Relaxed structures: amorphous SiO2/HfO2 with an oxide layer of 50% Ba and 50% Mo

Each slab has the added oxide between SiO2 below and HfO2 above. Learned potentials melted, quenched and relaxed it. DFT then relaxed only its middle, for up to 12 steps.

A slab (Ba4Hf24Mo4O112Si24), relaxed in r2SCAN:
168
Lattice="10.5 0 0 0 10.5 0 0 0 30" pbc="T T F"
O 9.89 1.242 5.034
O 2.17 0.05 5.075
O 4.675 0.869 5.1
O 7.197 1.579 5.277
O 4.207 8.718 5.436
O 5.341 3.475 5.555
Si 0.76 0.581 5.728
Si 3.661 10.243 5.705
Si 5.706 1.906 5.82
O 4.379 6.017 5.814
O 2.787 3.875 5.917
Si 8.631 1.666 6.027
Si 4.265 4.461 6.269
Si 4.683 7.5 6.427
O 0.191 9.733 6.434
O 8.65 3.185 6.617
O 0.354 4.46 6.585
O 1.183 1.843 6.653
O 6.298 7.531 6.689
Si 1.56 3.396 6.864
O 8.454 5.859 6.991
Si 9.352 4.511 7.22
O 8.646 0.603 7.27
O 3.704 10.429 7.33
O 5.608 1.663 7.437
Si 7.62 7.162 7.575
O 8.622 8.437 7.573
Si 9.533 9.768 7.577
O 3.813 7.754 7.783
O 4.452 4.374 7.893
Si 4.726 0.668 8.36
O 2.054 3.38 8.409
O 9.582 4.357 8.816
O 1.853 5.837 8.806
Si 3.606 3.415 8.936
Si 2.995 7.048 9.048
O 10.158 10.004 9.047
O 6.96 6.915 9.054
O 3.985 1.854 9.203
O 5.447 10.115 9.319
Si 0.469 5.102 9.572
O 2.023 8.117 9.839
O 4.309 6.616 9.927
O 10.425 6.448 10.325
Si 5.887 6.804 10.293
O 3.587 4.124 10.372
Si 10.221 10.321 10.634
O 0.966 4.019 10.681
Si 0.88 7.639 10.929
Si 5.359 9.836 10.936
O 1.176 0.42 11.026
O 8.961 0.748 11.095
O 5.895 8.27 11.114
O 6.445 5.541 11.158
Si 2.401 3.692 11.394
O 10.302 8.817 11.352
O 3.835 10.207 11.402
O 6.382 0.327 11.684
O 2.824 2.191 11.786
Si 2.526 0.584 11.943
O 7.088 2.822 11.989
Si 7.701 1.233 12.137
O 1.754 7.112 12.18
Si 6.929 4.457 12.345
O 8.473 4.928 12.644
O 2.455 4.548 12.731
Si 1.812 5.936 13.318
O 2.339 0.405 13.506
O 8.144 0.797 13.582
O 5.891 4.812 13.55
Ba 7.972 7.661 13.609
O 0.249 5.727 13.656
Si 9.561 4.615 13.885
O 10.077 3.156 14.093
Ba 4.43 1.924 14.438
O 5.538 7.83 14.422
O 2.865 6.22 14.47
Ba 0.025 0.778 14.626
Hf 4.776 5.936 15.04
O 8.705 5.343 15.076
O 1.147 8.238 15.554
O 7.548 9.135 15.686
O 5.029 10.257 15.74
O 4.755 4.213 15.999
O 6.594 6.504 16.133
Mo 5.876 8.781 16.071
O 7.452 3.395 16.528
O 3.906 7.458 16.497
Mo 7.752 5.189 16.738
Mo 2.094 7.706 16.898
O 0.995 1.494 17.188
O 3.819 2.069 17.267
Hf 5.58 3.21 17.646
O 1.397 6.266 17.608
O 9.095 5.513 17.699
O 5.938 8.617 17.883
Ba 9.01 1.743 18.102
O 1.718 8.946 18.145
O 6.419 1.503 18.158
Mo 2.282 2.18 18.211
O 6.48 5.006 18.216
O 1.982 3.892 18.426
O 5.235 3.31 19.644
O 10.095 3.615 19.646
O 9.656 10.173 19.555
Hf 0.877 5.272 19.703
O 4.539 10.293 19.693
O 2.425 1.415 19.77
O 4.545 6.717 19.769
O 9.897 6.866 19.759
Hf 5.599 8.519 19.905
Hf 0.52 8.673 19.911
Hf 5.904 1.319 20.148
Hf 5.928 5.222 20.238
O 1.833 7.161 20.208
O 6.997 7.147 20.474
O 7.819 1.88 20.609
O 6.912 9.97 20.671
O 2.249 4.857 20.998
O 7.669 4.784 21.116
O 1.6 9.677 21.154
Hf 9.125 3.334 21.341
Hf 8.733 6.664 21.347
Hf 8.773 10.489 21.307
Hf 3.283 6.487 21.398
Hf 3.37 10.421 21.365
O 4.386 8.597 21.694
O 9.636 8.581 21.733
O 4.753 1.407 21.805
O 10.102 5.153 21.814
O 9.978 1.546 21.884
O 4.848 5.226 21.881
O 3.481 3.33 23.492
O 8.732 3.323 23.488
O 3.474 6.839 23.496
O 8.726 6.833 23.489
O 3.472 10.336 23.493
O 8.722 10.334 23.487
O 0.759 3.331 23.681
O 6.009 3.332 23.68
O 0.752 6.833 23.688
O 6.001 6.834 23.69
O 0.75 10.334 23.687
O 6 10.332 23.689
Hf 4.887 1.583 23.976
Hf 10.137 1.583 23.973
Hf 4.892 5.08 23.977
Hf 10.143 5.079 23.971
Hf 4.885 8.585 23.981
Hf 10.137 8.584 23.974
Hf 2.225 3.331 25.075
Hf 7.476 3.328 25.072
Hf 2.223 6.833 25.078
Hf 7.475 6.831 25.074
Hf 2.221 10.334 25.078
Hf 7.473 10.332 25.074
O 3.516 1.584 25.45
O 8.766 1.578 25.447
O 3.519 5.082 25.446
O 8.77 5.077 25.44
O 8.766 8.583 25.444
O 1.073 1.587 25.502
O 6.325 1.585 25.502
O 1.079 5.08 25.501
O 6.331 5.079 25.501
O 1.073 8.584 25.501
O 3.514 8.588 25.453
O 6.326 8.582 25.504

A slab (Ba4Hf24Mo4O112Si24), relaxed in r2SCAN:
168
Lattice="10.5 0 0 0 10.5 0 0 0 30" pbc="T T F"
O 2.688 8.373 5.085
O 5.634 8.903 5.125
O 8.114 7.74 5.182
O 8.917 5.226 5.417
O 0.233 7.231 5.406
O 9.83 2.774 5.629
O 7.098 3.295 5.833
O 2.514 5.866 5.755
Si 9.237 6.753 5.845
Si 4.132 8.754 5.787
O 1.936 1.716 5.905
Si 1.753 7.309 5.932
Si 7.04 8.724 5.929
O 4.581 2.198 6.094
Si 8.638 3.799 6.13
O 4.945 4.82 6.075
O 7.721 10.191 6.148
O 3.812 10.216 6.394
O 10.269 0.332 6.501
Si 0.407 1.832 6.457
Si 5.612 3.394 6.498
Si 3.354 1.25 6.606
Si 3.883 5.871 6.65
O 4.424 7.41 6.675
Si 8.854 0.055 7.26
O 9.16 6.843 7.468
O 6.888 8.104 7.45
O 1.863 7.658 7.552
O 8.757 3.938 7.757
O 0.353 2.418 7.995
O 8.46 1.379 8.11
O 5.71 3.415 8.103
O 3.043 1.366 8.174
O 3.432 5.638 8.205
Si 8.254 7.881 8.322
O 9.001 9.326 8.305
Si 9.342 2.672 8.588
Si 2.546 6.866 8.83
O 1.318 6.114 9.621
Si 2.897 1.833 9.744
Si 5.468 3.57 9.707
O 8.042 7.416 9.813
O 3.4 7.695 9.927
O 3.958 3.039 9.953
O 9.437 2.947 10.15
O 5.747 5.137 10.179
O 1.492 2.362 10.308
O 0.487 8.414 10.345
O 10.103 0.502 10.545
O 3.163 0.515 10.716
O 6.389 2.715 10.786
Si 0.728 6.886 10.901
Si 0.035 2.06 10.992
Si 10.394 9.615 11.269
Si 8.514 7.404 11.355
O 9.803 6.407 11.508
Si 3.398 7.485 11.549
Si 5.966 5.766 11.678
O 9.011 8.897 11.87
O 1.941 6.909 12.002
O 7.139 6.877 12.026
O 4.588 6.542 12.065
Si 2.715 10.313 12.106
O 3.629 8.947 12.217
O 1.139 9.932 12.298
Si 6.191 2.933 12.418
O 10.485 2.293 12.525
O 4.635 2.542 12.695
O 6.289 4.55 12.665
O 3.128 0.607 13.444
O 7.071 2.149 13.509
Si 3.781 2.03 13.969
Ba 5.875 9.524 13.992
O 2.667 3.013 14.488
Ba 0.395 1.687 14.766
O 7.991 7.963 14.934
O 4.866 1.588 15.142
O 5.401 7.357 15.187
O 10.323 9.596 15.241
O 7.787 0.188 15.609
Hf 6.879 2.435 15.59
O 6.299 4.314 15.577
Ba 3.526 5.002 15.872
O 8.902 5.668 15.879
Mo 8.774 9.219 15.937
Hf 6.963 6.269 16.101
O 8.797 2.798 16.152
O 2.995 7.685 16.322
O 2.488 0.667 16.376
O 4.873 9.815 16.518
Mo 4.625 7.994 16.945
Mo 4.005 1.105 17.115
O 3.826 2.809 17.349
Hf 9.157 4.37 17.256
O 5.237 6.284 17.384
O 6.854 8.184 17.367
O 6.254 1.709 17.457
O 9.313 8.837 17.604
O 0.634 4.751 17.767
O 7.459 5.238 17.873
Ba 1.479 9.084 18.035
O 3.175 5.811 18.717
O 4.084 8.226 18.688
O 3.64 0.428 18.771
O 8.54 0.156 19.146
O 8.453 3.252 19.088
Hf 7.538 8.776 19.177
Hf 7.07 1.597 19.308
Mo 1.628 5.129 19.261
O 8.709 7.011 19.429
O 2.311 3.495 19.599
O 1.277 6.983 19.674
Hf 7.069 5.651 19.767
O 6.145 10.213 19.841
O 6.14 7.407 20.113
O 5.428 2.147 20.306
O 5.274 4.99 20.284
Hf 4.138 6.962 20.396
O 0.383 9.116 20.472
O 0.217 1.797 20.555
O 0.201 5.046 20.59
Hf 4.341 0.111 20.7
Hf 9.688 0.133 20.827
Hf 9.55 3.345 20.806
Hf 3.982 3.476 20.794
Hf 10.075 7.278 20.811
O 2.958 5.364 21.24
O 3.472 8.795 21.154
O 8.437 8.816 21.219
O 3.145 1.649 21.313
O 8.174 1.761 21.257
O 8.186 5.06 21.274
O 4.27 0.004 22.881
O 9.519 0.006 22.88
O 4.265 3.514 22.879
O 9.516 3.506 22.881
O 4.271 7.006 22.879
O 9.52 7.009 22.878
O 1.743 0.008 23.076
O 6.993 0.006 23.072
O 1.74 3.507 23.076
O 6.99 3.507 23.075
O 1.746 7.009 23.07
O 6.995 7.008 23.078
Hf 2.856 1.758 23.365
Hf 8.107 1.758 23.365
Hf 2.858 5.258 23.363
Hf 8.107 5.257 23.364
Hf 2.862 8.758 23.364
Hf 8.111 8.758 23.366
Hf 0.274 0.005 24.464
Hf 5.527 0.005 24.463
Hf 0.27 3.506 24.465
Hf 5.519 3.507 24.462
Hf 0.277 7.007 24.46
Hf 5.524 7.007 24.464
O 4.23 1.763 24.834
O 9.479 1.758 24.837
O 4.227 5.26 24.839
O 9.48 5.26 24.835
O 4.235 8.757 24.839
O 9.486 8.759 24.838
O 1.42 1.756 24.892
O 6.67 1.756 24.888
O 1.42 5.258 24.886
O 6.669 5.256 24.889
O 1.426 8.756 24.887
O 6.676 8.759 24.89

A slab (Ba4Hf24Mo4O112Si24), relaxed in r2SCAN:
168
Lattice="10.5 0 0 0 10.5 0 0 0 30" pbc="T T F"
O 8.064 9.692 5.072
O 6.904 7.275 5.313
O 8.141 2.042 5.513
O 1.685 6.778 5.583
O 9.667 7.594 5.587
O 1.143 9.414 5.577
O 4.306 6.373 5.709
Si 8.178 8.204 5.777
O 1.596 1.596 5.89
O 2.412 4.269 5.951
Si 8.206 0.493 6.066
Si 0.683 7.931 6.111
Si 2.838 5.842 6.236
O 10.346 3.455 6.265
Si 5.647 7.048 6.365
Si 0.858 0.258 6.458
Si 1.409 3.101 6.524
O 9.749 0.4 6.581
Si 8.802 3.103 6.59
O 8.108 4.556 6.764
O 5.395 8.51 7.094
O 6.993 0.261 7.161
O 7.948 8.412 7.397
O 6.148 6.028 7.513
O 0.767 7.976 7.741
O 2.857 6.079 7.83
Si 6.639 9.309 7.83
O 8.52 2.298 7.986
O 1.36 10.481 7.981
O 1.627 2.932 8.111
Si 7.375 5.182 8.082
Si 2.048 4.442 8.805
Si 0.899 9.18 8.832
O 8.594 5.913 8.889
O 6.852 3.969 9.015
O 5.955 9.786 9.206
Si 7.862 2.686 9.398
O 0.721 5.188 9.411
O 10.001 9.679 9.51
O 3.302 4.055 9.704
O 4.63 1.754 9.956
Si 9.804 5.877 9.98
O 7.153 1.44 10.096
O 1.941 8.775 10.055
Si 5.781 0.6 10.243
O 9.128 3.048 10.313
Ba 4.083 6.705 10.415
O 10.083 7.391 10.431
Si 9.639 8.881 10.873
Si 3.874 2.924 10.983
O 9.303 5.287 11.392
O 6.161 7.456 11.444
O 8.184 9.189 11.405
O 2.426 2.295 11.496
O 5.753 10.175 11.585
Si 1.818 9.078 11.7
Si 9.208 3.704 11.813
O 4.199 4.383 11.846
Si 6.659 8.867 11.989
O 0.233 9.347 12.013
O 2.746 10.314 12.016
O 4.599 1.934 12.361
O 0.087 3.21 12.492
O 2.413 7.802 12.49
Si 3.1 1.269 12.599
O 7.95 3.398 12.708
Si 3.756 4.615 13.451
Ba 7.122 5.695 13.571
O 6.849 8.732 13.596
O 2.24 4.176 13.697
O 3.939 6.235 13.708
Ba 9.201 1.142 13.851
Si 0.665 3.768 13.974
O 6.557 0.761 14.06
Si 2.861 7.452 14.11
O 3.111 1.236 14.198
O 4.866 3.813 14.27
O 10.281 5.093 14.252
Hf 4.987 1.822 14.649
O 1.597 6.809 14.86
O 3.424 8.704 14.912
O 0.451 2.56 14.974
Mo 6.688 9.676 15.306
O 8.702 6.713 15.511
Mo 10.486 6.394 15.819
O 1.214 9.868 15.767
O 8.265 10.092 15.837
O 8.155 2.723 15.955
O 6.452 5.059 16.036
O 5.414 0.144 16.141
O 6.392 8.087 16.118
O 5.345 2.615 16.538
Mo 2.635 9.623 16.729
Mo 6.978 3.519 16.928
O 0.161 7.772 16.881
O 3.235 0.757 17.025
O 0.043 5.096 16.984
Hf 7.349 6.571 17.169
O 3.772 8.371 17.509
Ba 0.191 1.531 17.562
O 7.835 4.704 18.07
Hf 5.139 1.227 18.27
O 1.576 9.629 18.406
O 6.801 2.509 18.518
O 8.759 7.07 18.473
O 1.496 3.447 18.702
O 6.168 6.876 18.73
O 6.472 10.078 18.691
O 0.96 6.592 19.033
O 9.368 10.2 19.024
Hf 10.297 8.369 19.102
Hf 5.09 8.56 19.128
Hf 10.485 4.706 19.173
O 9.424 2.934 19.338
O 4.228 2.465 19.389
O 4.117 10.408 19.429
O 3.617 5.095 20.038
Hf 2.693 3.303 20.254
Hf 7.741 3.321 20.317
Hf 7.664 6.629 20.345
Hf 7.805 10.063 20.278
Hf 2.435 6.538 20.393
O 3.624 8.17 20.387
Hf 2.409 10.062 20.356
O 9.015 5.15 20.497
O 8.939 8.278 20.63
O 1.651 1.367 20.717
O 7.012 1.405 20.815
O 6.534 4.904 20.824
O 1.099 8.526 20.788
O 6.418 8.468 20.79
O 1.179 4.825 20.881
O 2.465 3.156 22.466
O 7.721 3.153 22.474
O 7.72 6.646 22.47
O 2.47 6.652 22.465
O 2.465 10.15 22.465
O 7.714 10.156 22.472
O 5.19 3.152 22.659
O 10.441 3.157 22.67
O 5.193 6.652 22.667
O 10.442 6.656 22.662
O 5.189 10.155 22.668
O 10.435 10.153 22.657
Hf 1.051 1.403 22.946
Hf 1.055 8.406 22.947
Hf 6.306 1.405 22.957
Hf 1.056 4.907 22.951
Hf 6.307 4.902 22.953
Hf 6.303 8.404 22.954
Hf 3.717 3.152 24.05
Hf 8.969 3.154 24.06
Hf 3.717 6.652 24.053
Hf 8.97 6.653 24.055
Hf 3.714 10.152 24.052
Hf 8.969 10.152 24.054
O 2.418 1.403 24.418
O 7.671 1.407 24.433
O 2.42 4.908 24.428
O 7.672 4.902 24.432
O 2.422 8.405 24.422
O 7.674 8.402 24.424
O 4.86 1.407 24.478
O 10.113 1.398 24.474
O 4.862 4.898 24.473
O 10.115 4.908 24.478
O 4.863 8.402 24.478
O 10.116 8.405 24.475

A slab (Ba4Hf24Mo4O112Si24), relaxed in r2SCAN:
168
Lattice="10.5 0 0 0 10.5 0 0 0 30" pbc="T T F"
O 3.106 8.949 5.063
O 0.48 10.253 5.092
O 5.95 8.423 5.215
O 4.925 0.256 5.544
Si 4.584 9.181 5.741
O 8.492 9.428 5.651
O 8.967 1.576 5.793
Si 1.683 9.349 5.786
O 7.892 6.78 5.89
Si 9.61 0.079 5.971
Si 7.364 8.308 6.059
O 0.907 7.991 6.18
O 6.48 2.259 6.307
O 8.209 4.13 6.483
O 10.202 5.732 6.602
Si 5.309 1.259 6.748
Si 8.014 2.541 6.715
Si 8.597 5.654 6.833
O 3.987 2.076 7.117
O 2.145 10.183 7.098
Si 0.682 6.831 7.258
O 4.511 8.769 7.335
O 10.131 0.107 7.528
O 2.105 6.207 7.63
O 7.072 8.589 7.642
O 5.833 0.377 8.011
Si 1.116 0.447 8.092
O 1.533 2.036 8.076
O 8.243 2.182 8.287
Si 3.064 2.583 8.315
Si 5.747 9.278 8.281
O 3.358 4.165 8.382
O 8.265 6.064 8.383
O 0.012 7.313 8.663
Si 2.675 5.5 8.95
Si 9.127 6.965 9.395
O 1.32 10.341 9.552
O 3.583 1.937 9.692
O 3.569 6.54 9.826
O 5.542 8.901 9.821
Si 8.184 2.052 9.926
O 1.491 4.982 9.942
O 8.633 8.371 10.111
O 9.238 0.899 10.41
O 6.761 1.552 10.545
O 8.622 3.396 10.748
O 8.987 6.161 10.832
O 2.039 8.376 11.102
Si 1.672 9.949 11.063
Si 3.344 1.944 11.283
Si 3.098 7.174 11.271
Si 5.662 8.711 11.418
Si 1.632 4.626 11.536
Si 8.428 7.531 11.527
O 2.808 0.453 11.639
O 2.437 3.219 11.704
O 6.848 7.684 11.85
Si 9.618 0.645 11.966
O 4.383 7.865 11.982
O 0.415 10.201 12.017
Si 6.16 1.287 12.066
O 4.734 2.125 12.053
O 0.177 4.479 12.119
O 2.519 5.902 12.115
O 5.757 10.154 12.141
Si 9.293 3.639 12.251
O 9.836 2.091 12.681
O 9.27 7.816 12.849
O 8.532 10.3 12.835
O 6.924 1.875 13.299
O 8.409 4.24 13.422
Ba 5.802 4.434 13.629
Si 8.73 9.015 13.837
O 1.564 4.573 14.583
O 7.528 8.579 14.72
O 2.328 8.744 14.784
O 10.029 9.395 14.77
Ba 5.121 9.322 15.097
Ba 8.955 2.072 15.332
O 4.751 2.828 15.317
O 5.657 6.139 15.557
Mo 0.859 8.42 15.606
O 0.453 6.703 15.684
O 6.598 0.796 16.148
O 0.988 0.959 16.069
Mo 1.546 4.774 16.263
Ba 8.187 6.355 16.393
Mo 5.673 2.195 16.646
O 2.516 3.193 16.598
O 7.005 3.438 16.733
O 2.947 5.82 16.675
O 3.824 0.888 16.769
O 10.411 4.02 16.794
O 3.756 8.381 17.035
Mo 2.18 1.477 17.195
Hf 4.82 6.625 17.237
O 0.673 8.928 17.268
O 6.427 7.922 17.487
O 5.386 2.337 18.482
O 2.007 0.112 18.642
O 1.221 5.236 18.622
O 5.634 5.173 18.564
O 1.423 2.42 18.65
O 8.707 2.436 18.72
O 8.629 4.984 18.807
O 8.864 7.667 18.755
Hf 3.507 9.114 18.86
O 5.33 10.111 18.914
O 8.751 10.164 18.887
Hf 7.038 3.626 19.058
Hf 10.35 3.725 19.055
Hf 7.084 8.914 19.104
Hf 10.462 8.84 19.299
O 4.438 7.425 19.369
O 1.875 7.989 19.447
Hf 1.612 6.179 20.328
Hf 5.178 1.045 20.391
Hf 8.725 1.083 20.354
Hf 1.804 1.234 20.442
Hf 5.264 6.017 20.413
Hf 8.685 6.31 20.367
O 6.923 7.384 20.44
O 3.526 2.164 20.501
O 6.92 2.194 20.516
O 10.453 2.251 20.597
O 10.371 7.407 20.722
O 6.99 4.823 20.82
O 10.422 4.895 20.809
O 3.412 5.258 20.828
O 3.456 10.121 20.816
O 0.046 10.203 20.789
O 7.023 10.169 20.86
O 1.712 0.828 22.496
O 5.213 0.828 22.5
O 8.713 0.829 22.499
O 1.714 6.08 22.505
O 5.213 6.076 22.502
O 8.716 6.08 22.502
O 5.215 3.549 22.696
O 1.716 3.553 22.694
O 8.716 3.553 22.699
O 1.716 8.801 22.697
O 5.216 8.799 22.694
O 8.714 8.801 22.696
Hf 3.466 4.667 22.985
Hf 6.966 4.665 22.984
Hf 10.465 4.668 22.987
Hf 3.467 9.914 22.979
Hf 6.966 9.916 22.983
Hf 10.464 9.916 22.98
Hf 1.715 2.078 24.082
Hf 5.214 2.077 24.085
Hf 8.715 2.078 24.085
Hf 1.714 7.33 24.09
Hf 5.215 7.329 24.086
Hf 8.714 7.329 24.087
O 3.465 0.782 24.45
O 6.966 0.782 24.457
O 10.465 0.783 24.452
O 3.465 3.224 24.51
O 6.964 3.223 24.511
O 10.468 3.223 24.509
O 3.466 6.033 24.458
O 6.965 6.033 24.455
O 10.464 6.034 24.461
O 3.466 8.475 24.51
O 6.963 8.474 24.51
O 10.464 8.477 24.509

A slab (Ba4Hf24Mo4O112Si24), relaxed in r2SCAN:
168
Lattice="10.5 0 0 0 10.5 0 0 0 30" pbc="T T F"
O 5.563 3.87 5.089
O 8.309 4.967 5.103
O 2.836 3.386 5.323
O 0.028 6.51 5.362
O 0.514 9.245 5.478
O 0.252 3.848 5.586
O 1.137 1.319 5.781
Si 7.028 4.199 5.791
Si 9.777 5.136 5.825
O 6.629 0.207 5.983
O 9.182 0.542 6.002
O 7.637 2.713 5.999
Si 4.324 3.213 5.965
O 4.456 1.588 6.094
Si 1.472 2.885 6.059
O 4.326 9.26 6.142
Si 0.607 7.782 6.192
Si 0.201 0.11 6.313
Si 5.103 0.162 6.535
Si 7.81 1.194 6.499
O 2.194 7.564 6.511
O 6.644 5.121 7.086
Si 3.623 8.075 7.081
O 4.559 6.758 7.295
O 4.365 4.037 7.387
O 9.522 5.233 7.412
O 10.154 7.907 7.516
O 1.792 2.909 7.651
Si 5.218 5.362 7.854
O 0.399 10.289 7.935
O 5.194 0.178 8.143
O 7.838 1.337 8.1
O 3.38 8.829 8.507
O 10.083 2.975 8.662
Si 9.244 4.352 8.703
Si 10.381 8.952 8.748
O 7.773 3.754 8.927
Si 1.11 2.734 9.123
Si 4.666 9.637 9.251
Si 7.632 2.207 9.4
O 8.845 8.907 9.385
O 5.591 5.531 9.465
O 6.058 8.838 9.614
O 9.7 5.301 9.913
O 0.898 8.878 9.97
O 1.245 1.443 10.112
O 1.512 3.98 10.079
O 8.78 1.533 10.323
Si 7.525 8.661 10.312
O 6.334 2.223 10.41
O 1.557 6.46 10.386
O 4.127 10.362 10.566
Si 0.616 5.194 10.673
O 7.391 7.099 10.837
Si 6.434 5.755 10.881
Si 1.523 7.898 11.081
O 7.301 4.428 11.381
O 3.006 8.243 11.546
O 7.745 9.797 11.52
Si 8.563 0.72 11.693
Si 1.062 1.107 11.714
Si 6.719 2.949 11.843
Si 3.549 9.745 11.972
O 2.144 0.043 12.247
O 10.094 0.465 12.171
O 0.269 5.097 12.235
O 5.431 5.92 12.17
O 0.489 7.924 12.356
O 7.742 1.863 12.589
O 1.244 2.398 12.636
O 5.577 3.322 12.904
O 3.349 4.647 13.079
O 4.557 9.646 13.152
Si 4.919 4.788 13.297
Hf 1.525 4.167 13.451
Mo 0.013 7.3 14.032
O 8.842 6.854 14.057
Ba 5.785 7.953 14.369
O 1.164 6.046 14.616
O 5.358 5.295 14.747
O 0.833 3.519 15.12
O 0.181 8.65 15.109
O 4.395 1.376 15.387
Ba 0.837 1.011 15.635
Ba 8.165 3.967 15.774
O 6.312 9.979 16.006
O 8.938 0.207 16.267
O 3.16 4.554 16.412
O 9.737 5.67 16.611
O 4.319 7.162 16.622
O 3.202 9.562 16.627
Hf 0.955 4.818 16.764
Mo 4.049 0.616 16.868
Mo 4.648 5.422 16.993
Mo 7.415 0.248 17.121
O 6.398 5.219 17.068
O 10.319 2.969 17.28
O 7.135 2.008 17.393
O 1.598 6.692 17.543
O 2.78 1.664 17.564
Ba 9.798 7.929 17.774
O 5.274 0.406 18.22
Hf 2.904 7.962 18.222
O 4.741 3.661 18.255
O 7.775 9.62 18.506
O 1.442 9.354 18.667
O 1.285 4.366 18.821
O 4.21 6.021 18.77
O 8.222 3.86 19.033
Hf 10.137 2.899 19.213
Hf 6.323 2.93 19.319
Hf 3.035 3.112 19.312
O 4.566 8.562 19.429
O 9.582 1.025 19.558
O 1.442 1.9 19.839
O 9.875 6.474 19.941
O 4.38 1.954 20.136
O 6.728 6.657 20.148
O 6.804 1.248 20.24
O 2.545 7.114 20.253
Hf 1.123 10.468 20.291
Hf 4.881 10.476 20.341
Hf 8.223 5.38 20.433
Hf 1.201 5.684 20.446
Hf 8.201 10.338 20.446
Hf 4.814 6.861 20.464
O 6.509 4.105 20.908
O 10.036 4.124 20.933
O 2.839 4.312 20.892
O 9.975 9.386 20.912
O 2.973 9.939 20.913
O 6.468 9.337 20.981
O 1.218 0.206 22.533
O 4.723 0.203 22.532
O 8.222 0.207 22.533
O 1.227 5.456 22.546
O 4.726 5.455 22.546
O 8.229 5.461 22.552
O 1.222 2.929 22.738
O 4.725 2.928 22.735
O 8.225 2.933 22.741
O 1.227 8.176 22.73
O 4.725 8.174 22.731
O 8.226 8.179 22.739
Hf 2.975 4.044 23.026
Hf 6.475 4.047 23.032
Hf 9.975 4.047 23.034
Hf 2.976 9.293 23.013
Hf 6.474 9.292 23.017
Hf 9.977 9.295 23.015
Hf 1.222 1.454 24.121
Hf 4.723 1.454 24.12
Hf 8.222 1.454 24.122
Hf 1.228 6.71 24.128
Hf 4.726 6.708 24.129
Hf 8.228 6.711 24.135
O 2.973 0.161 24.484
O 6.472 0.16 24.489
O 9.97 0.16 24.49
O 2.978 5.413 24.501
O 6.476 5.413 24.507
O 9.983 5.414 24.51
O 2.977 7.858 24.549
O 9.98 7.857 24.548
O 2.973 2.602 24.55
O 6.472 2.602 24.554
O 9.973 2.601 24.555
O 6.474 7.856 24.55
